Relaxed structures: Zn0.4375Mg0.5625S0.6875Te0.3125/Hg0.125Zn0.875S0.25Se0.75 on ZnSe(001)

Each layer is strained to the substrate's lattice, and an alloy is one quasirandom cell.

Bulk Zn0.4375Mg0.5625S0.6875Te0.3125, strained in its (001) plane (9 Mg, 11 S, 5 Te and 7 Zn atoms), relaxed in r2SCAN+rVV10:
32
Lattice="7.9861 0 0 0 7.9861 0 0 0 11.7747" pbc="T T T"
Mg 0.006 3.996 0.43
Mg 4.052 3.822 0.593
Zn 0.065 7.936 0.619
Mg 3.768 0.172 0.756
S 1.848 7.886 2.204
Te 6.033 0.021 2.257
Te 1.983 4.044 2.293
Te 6.074 4.037 2.38
Mg 1.771 1.77 3.731
Zn 1.976 6.137 3.837
Zn 6.174 1.979 3.911
Zn 5.98 6.075 3.988
S 0.026 6.074 5.226
S 3.957 6.092 5.231
S 7.971 1.907 5.344
Te 4.008 1.978 5.298
Mg 0.001 3.999 6.592
Zn 7.97 7.952 6.63
Mg 4.009 4.227 6.829
Zn 4.026 7.86 6.773
S 1.955 7.984 7.944
S 6.059 7.908 8.016
S 1.928 3.979 8.078
S 6.085 4.043 8.148
Mg 1.797 6.03 9.344
Mg 1.996 1.942 9.445
Zn 6.182 6.032 9.408
Mg 6.046 1.93 9.492
S 3.995 1.942 10.861
Te 4.04 6.044 10.852
S 7.961 6.081 10.924
S 0.05 1.87 10.963

Bulk Hg0.125Zn0.875S0.25Se0.75, strained in its (001) plane (2 Hg, 4 S, 12 Se and 14 Zn atoms), relaxed in r2SCAN+rVV10:
32
Lattice="7.9861 0 0 0 7.9861 0 0 0 11.2573" pbc="T T T"
Hg 7.941 3.999 0.64
Zn 4.032 3.999 0.664
Zn 4.018 7.971 0.787
Zn 7.964 7.962 0.792
S 1.991 7.876 2.013
S 6 0.012 2.126
Se 2.106 4.1 2.132
Se 5.879 3.977 2.247
Zn 6.031 1.905 3.547
Zn 2.009 6.091 3.516
Zn 5.981 6.079 3.496
Hg 1.944 1.906 3.575
Se 4.003 6.034 4.937
Se 7.979 6.02 4.916
Se 4.117 1.969 5.042
S 7.844 1.969 5.029
Zn 4.015 4.025 6.345
Zn 7.96 3.958 6.286
Zn 7.904 0.034 6.356
Zn 4.072 7.964 6.411
Se 1.998 0.008 7.683
Se 1.985 3.988 7.72
S 5.988 7.983 7.723
Se 6.001 3.999 7.761
Zn 5.964 1.912 9.078
Zn 2.027 1.971 9.124
Zn 2.022 6.016 9.112
Zn 5.971 6.075 9.065
Se 7.97 6.147 10.429
Se 7.977 1.831 10.456
Se 4.021 6.019 10.54
Se 4.009 1.962 10.569

A superlattice of the two layers (4 Hg, 13 Mg, 22 S, 17 Se, 9 Te and 31 Zn atoms), relaxed in r2SCAN:
96
Lattice="7.9861 0 0 0 7.9861 0 0 0 34.5428" pbc="T T T"
Mg 0.002 3.965 0.547
Mg 4.071 4.067 0.639
Zn 0.065 7.941 0.778
Mg 3.775 7.949 0.881
S 1.854 7.879 2.324
Te 2.007 4.061 2.358
Te 6.024 7.954 2.378
Te 6.066 4.06 2.464
Mg 1.789 1.791 3.801
Zn 1.966 6.125 3.935
Zn 6.13 1.977 3.955
Zn 6.004 6.052 4.115
S 0.04 6.073 5.326
S 3.957 6.077 5.312
S 7.954 1.917 5.372
Te 3.997 1.988 5.377
Mg 7.985 3.997 6.639
Zn 7.974 7.977 6.687
Zn 4.017 7.858 6.821
Mg 4.011 4.229 6.907
S 1.95 0.002 7.995
S 6.053 7.908 8.049
S 1.918 3.977 8.107
S 6.091 4.032 8.179
Mg 1.787 6.018 9.362
Zn 6.179 6.025 9.42
Mg 6.033 1.923 9.499
Mg 1.971 1.957 9.462
S 3.981 1.952 10.841
Te 4.033 6.004 10.849
S 7.955 6.082 10.928
S 0.032 1.893 10.963
Mg 0.009 4.012 12.209
Mg 4.063 3.797 12.381
Zn 0.062 7.951 12.368
Mg 3.764 0.164 12.46
S 1.861 7.901 13.914
Te 6.003 0.024 13.963
Te 1.986 4.047 14.061
Te 6.084 4 14.155
Mg 1.74 1.756 15.46
Zn 2.015 6.167 15.558
Zn 6.136 1.931 15.678
Zn 5.959 6.079 15.679
S 0.015 6.21 16.849
Te 3.958 1.958 17.044
S 3.98 6.089 16.97
S 7.952 1.806 17.07
Hg 0.002 4.08 18.206
Zn 4.008 4.195 18.339
Zn 7.954 7.908 18.449
Zn 4.018 7.851 18.543
S 1.961 7.819 19.704
Se 5.919 4.014 19.848
Se 2.082 4.141 19.799
S 6.021 7.943 19.815
Zn 6.03 1.916 21.147
Hg 1.953 1.906 21.166
Zn 6.011 6.048 21.183
Zn 1.969 6.079 21.227
Se 4.12 1.975 22.647
S 7.847 1.973 22.635
Se 4.004 6.026 22.582
Se 7.97 6.014 22.623
Zn 7.961 3.927 23.924
Zn 7.904 0.067 23.991
Zn 4.015 4.018 23.97
Zn 4.072 7.973 24.024
Se 2.005 0.014 25.309
S 5.982 0.003 25.342
Se 1.989 3.979 25.342
Se 5.998 3.992 25.383
Zn 5.96 1.912 26.687
Zn 2.034 1.975 26.744
Zn 2.028 6.009 26.723
Zn 5.969 6.075 26.673
Se 7.971 6.14 28.028
Se 7.974 1.838 28.05
Se 4.019 1.971 28.176
Se 4.03 6 28.152
Hg 7.887 3.995 29.491
Zn 4.072 3.985 29.553
Zn 4.02 7.973 29.615
Zn 7.97 7.967 29.621
S 1.998 7.914 30.82
S 6.007 0.016 30.936
Se 2.095 4.11 30.941
Se 5.894 3.956 31.173
Zn 2.017 6.12 32.277
Zn 5.996 6.129 32.33
Zn 6.065 1.827 32.434
Hg 1.961 1.945 32.389
Se 0.034 6.094 33.704
Se 3.984 6.106 33.712
S 7.895 1.845 33.901
Se 4.122 1.924 33.894
